Relaxed structures from a DFT study of NEt3 adsorbed on Co(0001), with a full layer of H in fcc hollows

They can include metastable forms and reference structures, such as a clean host or a free molecule. Learned potentials proposed many of the starting structures, and made any amorphous part.

A slab (C6Co64H31N, net moment 115.7 μB), relaxed in r2SCAN+rVV10 with the first 32 atoms held:
102
Lattice="9.8533 0 0 -4.9267 8.5332 0 0 0 28" pbc="T T F"
Co 0 1.422 5
Co 2.463 1.422 5
Co 4.927 1.422 5
Co 7.39 1.422 5
Co -1.232 3.555 5
Co 1.232 3.555 5
Co 3.695 3.555 5
Co 6.158 3.555 5
Co -2.463 5.689 5
Co 0 5.689 5
Co 2.463 5.689 5
Co 4.927 5.689 5
Co -3.695 7.822 5
Co -1.232 7.822 5
Co 1.232 7.822 5
Co 3.695 7.822 5
Co 1.232 0.711 7.001
Co 3.695 0.711 7.001
Co 6.158 0.711 7.001
Co 8.622 0.711 7.001
Co 0 2.844 7.001
Co 2.463 2.844 7.001
Co 4.927 2.844 7.001
Co 7.39 2.844 7.001
Co -1.232 4.978 7.001
Co 1.232 4.978 7.001
Co 3.695 4.978 7.001
Co 6.158 4.978 7.001
Co -2.463 7.111 7.001
Co 0 7.111 7.001
Co 2.463 7.111 7.001
Co 4.927 7.111 7.001
Co -0.024 1.435 9.055
Co 2.437 1.435 9.055
Co 4.902 1.437 9.052
Co 7.365 1.437 9.054
Co -1.257 3.569 9.054
Co 1.206 3.57 9.051
Co 3.671 3.569 9.051
Co 6.134 3.57 9.053
Co -2.489 5.703 9.053
Co -0.025 5.703 9.054
Co 2.439 5.703 9.053
Co 4.902 5.702 9.053
Co -3.719 7.838 9.055
Co -1.255 7.835 9.052
Co 1.207 7.837 9.055
Co 3.67 7.837 9.052
Co 1.207 0.725 11.047
Co 3.675 0.72 11.026
Co 6.135 0.724 11.04
Co 8.59 0.725 11.036
Co -0.027 2.858 11.03
Co 2.438 2.866 11.028
Co 4.906 2.862 11.031
Co 7.367 2.858 11.038
Co -1.259 4.993 11.035
Co 1.213 4.992 11.037
Co 3.669 4.984 11.036
Co 6.133 4.991 11.038
Co -2.484 7.121 11.035
Co -0.024 7.123 11.039
Co 2.436 7.128 11.034
Co 4.904 7.122 11.024
H 2.453 0.003 11.947
H 9.814 0.011 11.946
H 3.672 2.146 11.933
H 1.217 2.159 11.946
H -0.022 4.285 11.95
H 3.666 6.404 11.942
H 4.908 0.011 11.964
H 7.372 0.011 11.973
H 6.134 2.144 11.964
H 8.601 2.139 11.962
H 2.443 4.277 11.974
H 4.905 4.283 11.97
H 7.37 4.278 11.966
H -1.252 6.411 11.967
H 1.211 6.412 11.965
H 6.145 6.414 11.955
H 4.722 7.175 13.902
H 3.391 0.853 14.047
H 0.014 2.904 13.959
H 2.531 2.37 14.159
H -2.577 7.406 14.216
N 1.411 0.67 14.595
C 2.671 1.407 14.658
H 5.524 5.896 14.816
C 5.264 6.957 14.824
C -3.323 7.792 14.92
C 0.116 2.754 15.036
H 9.261 0.744 15.101
C 0.323 1.283 15.352
H 0.936 3.381 15.389
H -0.8 3.106 15.513
H 4.59 7.127 15.664
H -2.897 7.666 15.932
C 3.264 1.639 16.048
H 4.203 2.188 15.954
H 0.472 1.155 16.442
H 3.48 0.704 16.566
H 2.598 2.23 16.681

A slab (C6Co64H31N, net moment 115.7 μB), relaxed in r2SCAN+rVV10 with the first 32 atoms held:
102
Lattice="9.8533 0 0 -4.9267 8.5332 0 0 0 28" pbc="T T F"
Co 0 1.422 5
Co 2.463 1.422 5
Co 4.927 1.422 5
Co 7.39 1.422 5
Co -1.232 3.555 5
Co 1.232 3.555 5
Co 3.695 3.555 5
Co 6.158 3.555 5
Co -2.463 5.689 5
Co 0 5.689 5
Co 2.463 5.689 5
Co 4.927 5.689 5
Co -3.695 7.822 5
Co -1.232 7.822 5
Co 1.232 7.822 5
Co 3.695 7.822 5
Co 1.232 0.711 7.001
Co 3.695 0.711 7.001
Co 6.158 0.711 7.001
Co 8.622 0.711 7.001
Co 0 2.844 7.001
Co 2.463 2.844 7.001
Co 4.927 2.844 7.001
Co 7.39 2.844 7.001
Co -1.232 4.978 7.001
Co 1.232 4.978 7.001
Co 3.695 4.978 7.001
Co 6.158 4.978 7.001
Co -2.463 7.111 7.001
Co 0 7.111 7.001
Co 2.463 7.111 7.001
Co 4.927 7.111 7.001
Co -0.025 1.436 9.055
Co 2.439 1.435 9.051
Co 4.904 1.435 9.05
Co 7.367 1.436 9.055
Co -1.255 3.57 9.054
Co 1.207 3.569 9.053
Co 3.671 3.569 9.05
Co 6.136 3.569 9.053
Co -2.487 5.701 9.054
Co -0.026 5.703 9.053
Co 2.438 5.702 9.051
Co 4.905 5.704 9.052
Co -3.718 7.836 9.054
Co -1.256 7.833 9.052
Co 1.208 7.835 9.055
Co 3.671 7.835 9.056
Co 1.206 0.724 11.036
Co 3.676 0.714 11.022
Co 6.135 0.722 11.036
Co 8.6 0.723 11.04
Co -0.024 2.857 11.041
Co 2.436 2.856 11.027
Co 4.91 2.858 11.028
Co 7.371 2.857 11.036
Co -1.253 4.991 11.039
Co 1.2 4.996 11.03
Co 3.68 4.998 11.024
Co 6.132 4.99 11.038
Co -2.488 7.119 11.036
Co -0.022 7.126 11.042
Co 2.441 7.12 11.04
Co 4.906 7.126 11.042
H 2.443 0.011 11.947
H 3.681 2.129 11.925
H 2.443 4.301 11.92
H 4.909 0.015 11.968
H 7.369 0.01 11.963
H 9.837 0.01 11.971
H 1.204 2.139 11.962
H 6.149 2.142 11.954
H 8.601 2.145 11.969
H -0.017 4.274 11.968
H 4.897 4.273 11.958
H 7.369 4.278 11.96
H -1.251 6.413 11.967
H 1.21 6.407 11.969
H 3.679 6.411 11.968
H 6.138 6.41 11.968
H 2.667 3.049 13.748
H 4.986 2.332 14.034
H 2.01 0.916 14.31
H 3.676 0.335 14.362
H 5.337 4.794 14.383
H 3.244 4.538 14.469
H 0.841 4.517 14.611
C 2.769 3.585 14.714
H 6.799 3.88 14.711
C 2.8 0.561 14.975
C 5.005 2.744 15.06
C 5.777 4.055 15.055
C 1.387 3.849 15.281
H 0.798 2.936 15.379
H -2.469 8.159 15.424
N 3.658 2.862 15.608
H 5.544 2.017 15.675
C 3.123 1.584 16.068
H 5.813 4.481 16.058
H 1.455 4.324 16.262
H 2.224 1.783 16.656
H 3.857 1.162 16.76

A slab (C6Co64H31N, net moment 115.7 μB), relaxed in r2SCAN+rVV10 with the first 32 atoms held:
102
Lattice="9.8533 0 0 -4.9267 8.5332 0 0 0 28" pbc="T T F"
Co 0 1.422 5
Co 2.463 1.422 5
Co 4.927 1.422 5
Co 7.39 1.422 5
Co -1.232 3.555 5
Co 1.232 3.555 5
Co 3.695 3.555 5
Co 6.158 3.555 5
Co -2.463 5.689 5
Co 0 5.689 5
Co 2.463 5.689 5
Co 4.927 5.689 5
Co -3.695 7.822 5
Co -1.232 7.822 5
Co 1.232 7.822 5
Co 3.695 7.822 5
Co 1.232 0.711 7.001
Co 3.695 0.711 7.001
Co 6.158 0.711 7.001
Co 8.622 0.711 7.001
Co 0 2.844 7.001
Co 2.463 2.844 7.001
Co 4.927 2.844 7.001
Co 7.39 2.844 7.001
Co -1.232 4.978 7.001
Co 1.232 4.978 7.001
Co 3.695 4.978 7.001
Co 6.158 4.978 7.001
Co -2.463 7.111 7.001
Co 0 7.111 7.001
Co 2.463 7.111 7.001
Co 4.927 7.111 7.001
Co 3.671 7.836 9.05
Co -0.022 1.435 9.054
Co 2.438 1.434 9.055
Co 4.902 1.437 9.053
Co 7.365 1.437 9.053
Co -1.257 3.568 9.053
Co 1.207 3.569 9.05
Co 3.671 3.569 9.053
Co 6.134 3.569 9.054
Co -2.488 5.701 9.053
Co -0.026 5.703 9.052
Co 2.439 5.701 9.052
Co 4.903 5.703 9.053
Co -3.72 7.838 9.055
Co -1.256 7.836 9.05
Co 1.208 7.837 9.052
Co 1.208 0.724 11.044
Co 3.678 0.724 11.037
Co 6.126 0.727 11.033
Co 8.599 0.729 11.025
Co -0.029 2.864 11.037
Co 2.443 2.855 11.024
Co 4.902 2.858 11.04
Co 7.366 2.857 11.038
Co -1.251 4.983 11.034
Co 1.198 4.994 11.035
Co 3.677 4.997 11.034
Co 6.134 4.993 11.039
Co -2.491 7.123 11.026
Co -0.016 7.13 11.034
Co 2.442 7.114 11.033
Co 4.9 7.119 11.038
H 2.461 0.013 11.947
H 7.36 0.008 11.93
H 1.2 2.16 11.943
H 2.443 4.289 11.933
H -1.244 6.406 11.933
H 4.897 8.529 11.947
H 4.902 0.01 11.975
H 3.675 2.138 11.964
H 6.141 2.144 11.968
H 8.606 2.147 11.963
H -0.016 4.274 11.979
H 4.903 4.275 11.968
H 7.368 4.282 11.963
H 1.211 6.411 11.969
H 3.677 6.415 11.976
H 6.133 6.415 11.964
H 8.489 0.47 13.869
H 2.264 3.047 13.868
H -2.245 7.157 13.867
N 1.193 0.713 14.73
H 3.248 0.989 14.675
H -0.073 2.356 14.668
H 5.329 7.328 14.673
C 8.611 0.139 14.902
C 1.914 3.109 14.9
C -2.019 7.424 14.9
H 1.493 4.105 15.047
H -0.946 7.291 15.05
H 3.032 7.81 15.053
C 2.534 0.336 15.181
C 0.848 2.063 15.178
C -4.731 8.273 15.181
H 8.263 0.938 15.558
H 2.778 3.012 15.558
H -2.536 6.722 15.554
H 2.636 0.53 16.268
H 0.625 2.057 16.264
H -4.614 8.086 16.267

A slab (C6Co64H31N, net moment 115.7 μB), relaxed in r2SCAN+rVV10 with the first 32 atoms held:
102
Lattice="9.8533 0 0 -4.9267 8.5332 0 0 0 28" pbc="T T F"
Co 0 1.422 5
Co 2.463 1.422 5
Co 4.927 1.422 5
Co 7.39 1.422 5
Co -1.232 3.555 5
Co 1.232 3.555 5
Co 3.695 3.555 5
Co 6.158 3.555 5
Co -2.463 5.689 5
Co 0 5.689 5
Co 2.463 5.689 5
Co 4.927 5.689 5
Co -3.695 7.822 5
Co -1.232 7.822 5
Co 1.232 7.822 5
Co 3.695 7.822 5
Co 1.232 0.711 7.001
Co 3.695 0.711 7.001
Co 6.158 0.711 7.001
Co 8.622 0.711 7.001
Co 0 2.844 7.001
Co 2.463 2.844 7.001
Co 4.927 2.844 7.001
Co 7.39 2.844 7.001
Co -1.232 4.978 7.001
Co 1.232 4.978 7.001
Co 3.695 4.978 7.001
Co 6.158 4.978 7.001
Co -2.463 7.111 7.001
Co 0 7.111 7.001
Co 2.463 7.111 7.001
Co 4.927 7.111 7.001
Co -1.256 3.569 9.05
Co -0.024 1.435 9.053
Co 2.439 1.435 9.055
Co 4.902 1.436 9.055
Co 7.366 1.433 9.052
Co 1.208 3.569 9.052
Co 3.671 3.57 9.053
Co 6.133 3.569 9.051
Co -2.489 5.703 9.051
Co -0.024 5.704 9.052
Co 2.44 5.702 9.053
Co 4.901 5.704 9.053
Co -3.72 7.835 9.055
Co -1.256 7.835 9.055
Co 1.207 7.835 9.055
Co 3.67 7.835 9.054
Co 1.206 0.721 11.037
Co 3.672 0.725 11.041
Co 6.133 0.724 11.034
Co 8.602 0.724 11.038
Co -0.026 2.858 11.032
Co 2.444 2.855 11.03
Co 4.901 2.859 11.042
Co 7.367 2.851 11.023
Co -1.25 4.995 11.022
Co 1.205 4.995 11.033
Co 3.674 4.991 11.035
Co 6.13 4.992 11.029
Co -2.487 7.125 11.038
Co -0.022 7.124 11.043
Co 2.438 7.122 11.038
Co 4.902 7.127 11.04
H 1.214 2.142 11.948
H 2.441 4.279 11.947
H 7.374 4.276 11.921
H 2.443 0.011 11.965
H 4.907 0.01 11.969
H 7.371 0.011 11.955
H 9.832 0.014 11.973
H 3.676 2.146 11.97
H 6.134 2.148 11.955
H 8.6 2.141 11.956
H -0.022 4.283 11.95
H 4.907 4.276 11.967
H -1.255 6.411 11.961
H 1.212 6.409 11.973
H 3.673 6.411 11.965
H 6.139 6.411 11.961
H 1.198 3.397 13.98
H 7.353 1.361 14.05
H -2.503 5.319 14.119
H 6.479 3.809 14.232
H -0.303 5.454 14.378
N -1.353 3.715 14.72
C 7.224 4.427 14.74
C 1.125 3.945 14.921
H 1.902 4.712 14.925
C 7.372 1.534 15.128
C -0.241 4.598 15.059
H -0.402 1.974 15.297
H 6.394 1.914 15.428
C -1.349 2.478 15.495
H 7.519 0.573 15.624
H 1.34 3.255 15.738
H 5.744 5.377 15.985
C 6.686 4.84 16.111
H -0.337 5 16.084
H -1.371 2.682 16.583
H -2.478 5.501 16.64
H 6.491 3.975 16.748

A slab (C6Co64H31N, net moment 98.6 μB), relaxed in rev-vdW-DF2 with the first 32 atoms held:
102
Lattice="9.8918 0 0 -4.9459 8.5665 0 0 0 28.1092" pbc="T T F"
Co 0 1.428 5.019
Co 2.473 1.428 5.019
Co 4.946 1.428 5.019
Co 7.419 1.428 5.019
Co -1.237 3.569 5.019
Co 1.237 3.569 5.019
Co 3.709 3.569 5.019
Co 6.182 3.569 5.019
Co -2.473 5.711 5.019
Co 0 5.711 5.019
Co 2.473 5.711 5.019
Co 4.946 5.711 5.019
Co -3.709 7.853 5.019
Co -1.237 7.853 5.019
Co 1.237 7.853 5.019
Co 3.709 7.853 5.019
Co 1.237 0.714 7.028
Co 3.709 0.714 7.028
Co 6.182 0.714 7.028
Co 8.656 0.714 7.028
Co 0 2.855 7.028
Co 2.473 2.855 7.028
Co 4.946 2.855 7.028
Co 7.419 2.855 7.028
Co -1.237 4.997 7.028
Co 1.237 4.997 7.028
Co 3.709 4.997 7.028
Co 6.182 4.997 7.028
Co -2.473 7.139 7.028
Co 0 7.139 7.028
Co 2.473 7.139 7.028
Co 4.946 7.139 7.028
Co 2.47 1.428 9.05
Co 4.946 1.429 9.047
Co 7.418 1.429 9.047
Co -1.238 3.57 9.048
Co 1.235 3.571 9.046
Co 3.709 3.57 9.045
Co 6.182 3.57 9.047
Co -2.474 5.712 9.046
Co -0.001 5.712 9.048
Co 2.472 5.712 9.047
Co 4.945 5.711 9.047
Co -3.71 7.854 9.05
Co -1.237 7.853 9.046
Co 1.235 7.854 9.048
Co 3.708 7.854 9.047
Co -0.001 1.428 9.05
Co 1.234 0.715 11.044
Co 3.709 0.712 11.024
Co 6.181 0.716 11.031
Co 8.652 0.714 11.029
Co -0.001 2.857 11.027
Co 2.47 2.86 11.023
Co 4.946 2.859 11.027
Co 7.417 2.856 11.031
Co -1.239 4.999 11.03
Co 1.236 4.999 11.03
Co 3.707 4.996 11.028
Co 6.181 4.998 11.029
Co -2.472 7.14 11.027
Co -0.001 7.14 11.031
Co 2.47 7.141 11.029
Co 4.943 7.141 11.025
H 3.703 2.147 11.934
H 8.651 2.14 11.949
H 1.238 2.155 11.948
H -0.005 4.291 11.947
H -3.708 6.43 11.943
H 3.7 6.423 11.944
H -2.471 8.562 11.948
H 4.942 0.004 11.952
H 7.416 0.003 11.956
H 9.875 0.004 11.952
H 6.175 2.145 11.955
H 2.469 4.284 11.955
H 4.941 4.288 11.955
H 7.415 4.286 11.955
H -1.242 6.428 11.954
H 1.232 6.428 11.954
H 4.841 7.173 13.928
H 3.456 0.861 14.049
H 0.016 2.874 13.972
H 2.581 2.383 14.168
H -2.498 7.443 14.284
N 1.484 0.671 14.659
C 2.743 1.42 14.678
H 5.645 5.906 14.88
C 5.37 6.971 14.87
C -3.262 7.824 14.984
C 0.153 2.755 15.056
H 9.368 0.726 15.191
C 0.393 1.293 15.412
H 0.977 3.411 15.371
H -0.762 3.109 15.554
H 4.672 7.141 15.702
H 4.314 2.233 15.922
H -2.843 7.699 16.009
C 3.375 1.675 16.053
H 0.559 1.198 16.512
H 3.614 0.74 16.579
H 2.72 2.275 16.702

A slab (C6Co64H31N, net moment 100.5 μB), relaxed in vdW-DF2 with the first 32 atoms held:
102
Lattice="10.2031 0 0 -5.1016 8.8362 0 0 0 28.994" pbc="T T F"
Co 0 1.472 5.178
Co 2.55 1.472 5.178
Co 5.102 1.472 5.178
Co 7.652 1.472 5.178
Co -1.276 3.681 5.178
Co 1.276 3.681 5.178
Co 3.826 3.681 5.178
Co 6.377 3.681 5.178
Co -2.55 5.891 5.178
Co 0 5.891 5.178
Co 2.55 5.891 5.178
Co 5.102 5.891 5.178
Co -3.826 8.1 5.178
Co -1.276 8.1 5.178
Co 1.276 8.1 5.178
Co 3.826 8.1 5.178
Co 1.276 0.736 7.25
Co 3.826 0.736 7.25
Co 6.377 0.736 7.25
Co 8.928 0.736 7.25
Co 0 2.945 7.25
Co 2.55 2.945 7.25
Co 5.102 2.945 7.25
Co 7.652 2.945 7.25
Co -1.276 5.155 7.25
Co 1.276 5.155 7.25
Co 3.826 5.155 7.25
Co 6.377 5.155 7.25
Co -2.55 7.363 7.25
Co 0 7.363 7.25
Co 2.55 7.363 7.25
Co 5.102 7.363 7.25
Co -0.003 1.474 9.334
Co 2.547 1.474 9.333
Co 5.099 1.475 9.332
Co 7.649 1.475 9.333
Co -1.28 3.684 9.333
Co 1.272 3.685 9.331
Co 3.824 3.684 9.331
Co 6.374 3.684 9.332
Co -2.554 5.892 9.332
Co -0.003 5.893 9.334
Co 2.548 5.893 9.333
Co 5.099 5.891 9.332
Co -3.829 8.102 9.333
Co -1.278 8.101 9.332
Co 1.272 8.102 9.334
Co 3.822 8.102 9.332
Co 1.269 0.739 11.387
Co 3.823 0.737 11.372
Co 6.373 0.739 11.383
Co 8.92 0.739 11.378
Co -0.005 2.949 11.374
Co 7.647 2.948 11.381
Co 2.545 2.952 11.372
Co 5.098 2.95 11.378
Co -1.281 5.158 11.381
Co 1.272 5.157 11.381
Co 3.821 5.155 11.38
Co 6.373 5.157 11.38
Co -2.554 7.365 11.378
Co -0.005 7.366 11.382
Co 2.545 7.367 11.38
Co 5.096 7.366 11.372
H 5.092 0.006 12.273
H 7.645 0.004 12.277
H 10.185 0.004 12.264
H 1.27 2.223 12.261
H 3.816 2.215 12.255
H 6.366 2.214 12.275
H 8.92 2.211 12.268
H -0.009 4.425 12.269
H 2.542 4.421 12.275
H 5.092 4.425 12.276
H 7.644 4.423 12.276
H -3.831 6.634 12.265
H -1.286 6.633 12.277
H 1.267 6.632 12.275
H 3.815 6.629 12.266
H -2.554 8.835 12.264
H 5.06 7.484 14.406
H 3.423 0.961 14.53
H -0.138 2.9 14.482
H 2.56 2.478 14.66
H -2.632 7.812 14.914
N 1.462 0.773 15.203
C 2.74 1.528 15.169
H 5.814 6.248 15.423
C 5.524 7.301 15.377
C 0.074 2.861 15.552
C -3.432 8.184 15.562
H 0.894 3.551 15.764
H 9.686 0.823 15.859
C 0.385 1.421 15.991
H -0.807 3.221 16.088
H 4.776 7.472 16.153
H 4.365 2.345 16.348
C 3.432 1.804 16.526
H -3.076 8.077 16.603
H 3.677 0.88 17.054
H 0.616 1.405 17.072
H 2.812 2.417 17.183
